Relaxed structures from a DFT study of rock-salt MgO with 1 Be for Mg in 16 formula units; (111) film clamped to the lattice of TiN

They can include metastable forms, forms that only their symmetry keeps from distorting, and reference structures, such as a clean host or a free molecule. Many lattices were held, and may come from another functional. Learned potentials proposed many of the starting structures, and made any amorphous part.

A crystal, started in the rock salt structure (BeMg15O16), loosely relaxed in PBEsol while clamped as a (111) film:
{"group": "Cm", "cell": {"a": 8.431, "b": 11.869, "c": 7.286, "beta": 125.25}, "sites": [["Be", "2a", 0.2517, 0, 0.6748], ["Mg", "2a", 0.2508, 0.5, 0.7496], ["Mg", "2a", 0.4958, 0, 0.2388], ["Mg", "2a", 0.4965, 0.5, 0.2415], ["Mg", "4b", 0.0018, 0.2495, 0.2503], ["Mg", "4b", 0.1208, 0.3744, 0.0008], ["Mg", "4b", 0.1294, 0.1222, 0.9942], ["Mg", "4b", 0.255, 0.2475, 0.7568], ["Mg", "4b", 0.3781, 0.378, 0.5056], ["Mg", "4b", 0.3789, 0.1274, 0.4963], ["O", "2a", 0.2508, 0.5, 0.2495], ["O", "2a", 0.2513, 0, 0.2491], ["O", "2a", 0.4793, 0, 0.7427], ["O", "2a", 0.4928, 0.5, 0.7491], ["O", "4b", 0.0017, 0.2497, 0.7501], ["O", "4b", 0.1262, 0.3733, 0.5033], ["O", "4b", 0.1374, 0.1141, 0.5147], ["O", "4b", 0.2539, 0.2508, 0.255], ["O", "4b", 0.3738, 0.3759, 0.0018], ["O", "4b", 0.3804, 0.129, 0.0072]]}

A crystal, started in the rock salt structure (BeMg15O16), relaxed in PBEsol while clamped as a (111) film:
{"group": "Cm", "cell": {"a": 8.401, "b": 11.869, "c": 7.257, "beta": 124.96}, "sites": [["Be", "2a", 0.1743, 0, 0.6812], ["Mg", "2a", 0.2497, 0.5, 0.7556], ["Mg", "2a", 0.4937, 0, 0.245], ["Mg", "2a", 0.4957, 0.5, 0.2476], ["Mg", "4b", 0.1161, 0.3777, 0.0005], ["Mg", "4b", 0.1307, 0.1255, 0.0069], ["Mg", "4b", 0.2527, 0.2475, 0.7629], ["Mg", "4b", 0.3683, 0.3726, 0.5025], ["Mg", "4b", 0.3782, 0.122, 0.512], ["Mg", "4b", 0.4993, 0.2504, 0.2565], ["O", "2a", 0.0067, 0.5, 0.7555], ["O", "2a", 0.0139, 0, 0.7492], ["O", "2a", 0.2487, 0.5, 0.2555], ["O", "2a", 0.2495, 0, 0.2557], ["O", "4b", 0.1278, 0.3733, 0.5094], ["O", "4b", 0.1282, 0.1142, 0.5208], ["O", "4b", 0.2519, 0.2492, 0.2612], ["O", "4b", 0.3776, 0.1289, 0.0133], ["O", "4b", 0.3786, 0.3759, 0.0079], ["O", "4b", 0.4993, 0.2498, 0.7562]]}

A crystal, started in the rock salt structure (BeMg15O16), relaxed in r2SCAN+rVV10 while clamped as a (111) film:
{"group": "Cm", "cell": {"a": 8.404, "b": 11.925, "c": 7.197, "beta": 124.58}, "sites": [["Be", "2a", 0.1649, 0, 0.6727], ["Mg", "2a", 0.2502, 0.5, 0.7555], ["Mg", "2a", 0.4934, 0, 0.244], ["Mg", "2a", 0.4951, 0.5, 0.2455], ["Mg", "4b", 0.1163, 0.3778, 0.0007], ["Mg", "4b", 0.1318, 0.1257, 0.0077], ["Mg", "4b", 0.2535, 0.2477, 0.764], ["Mg", "4b", 0.367, 0.3718, 0.5018], ["Mg", "4b", 0.3791, 0.1215, 0.5129], ["Mg", "4b", 0.4996, 0.2505, 0.2569], ["O", "2a", 0.0095, 0.5, 0.7562], ["O", "2a", 0.0126, 0, 0.7485], ["O", "2a", 0.2486, 0.5, 0.2556], ["O", "2a", 0.2499, 0, 0.2558], ["O", "4b", 0.127, 0.1138, 0.5198], ["O", "4b", 0.1282, 0.373, 0.51], ["O", "4b", 0.2522, 0.2489, 0.2619], ["O", "4b", 0.379, 0.13, 0.0153], ["O", "4b", 0.3794, 0.376, 0.0082], ["O", "4b", 0.4997, 0.2497, 0.7565]]}

A crystal, started in the rock salt structure (BeMg15O16), relaxed in LDA while clamped as a (111) film:
{"group": "Cm", "cell": {"a": 8.322, "b": 11.786, "c": 7.159, "beta": 124.8}, "sites": [["Be", "2a", 0.1754, 0, 0.6828], ["Mg", "2a", 0.2499, 0.5, 0.7556], ["Mg", "2a", 0.4937, 0, 0.245], ["Mg", "2a", 0.4959, 0.5, 0.2479], ["Mg", "4b", 0.1165, 0.3776, 0.0008], ["Mg", "4b", 0.1306, 0.1255, 0.0069], ["Mg", "4b", 0.2526, 0.2476, 0.7627], ["Mg", "4b", 0.3685, 0.3726, 0.5026], ["Mg", "4b", 0.378, 0.1219, 0.5119], ["Mg", "4b", 0.4994, 0.2505, 0.2566], ["O", "2a", 0.0066, 0.5, 0.7556], ["O", "2a", 0.0135, 0, 0.7496], ["O", "2a", 0.2489, 0.5, 0.2558], ["O", "2a", 0.2493, 0, 0.2557], ["O", "4b", 0.1276, 0.3733, 0.5092], ["O", "4b", 0.1281, 0.1142, 0.5206], ["O", "4b", 0.2517, 0.2492, 0.261], ["O", "4b", 0.3774, 0.1288, 0.0128], ["O", "4b", 0.3785, 0.3758, 0.0078], ["O", "4b", 0.4992, 0.2498, 0.7561]]}
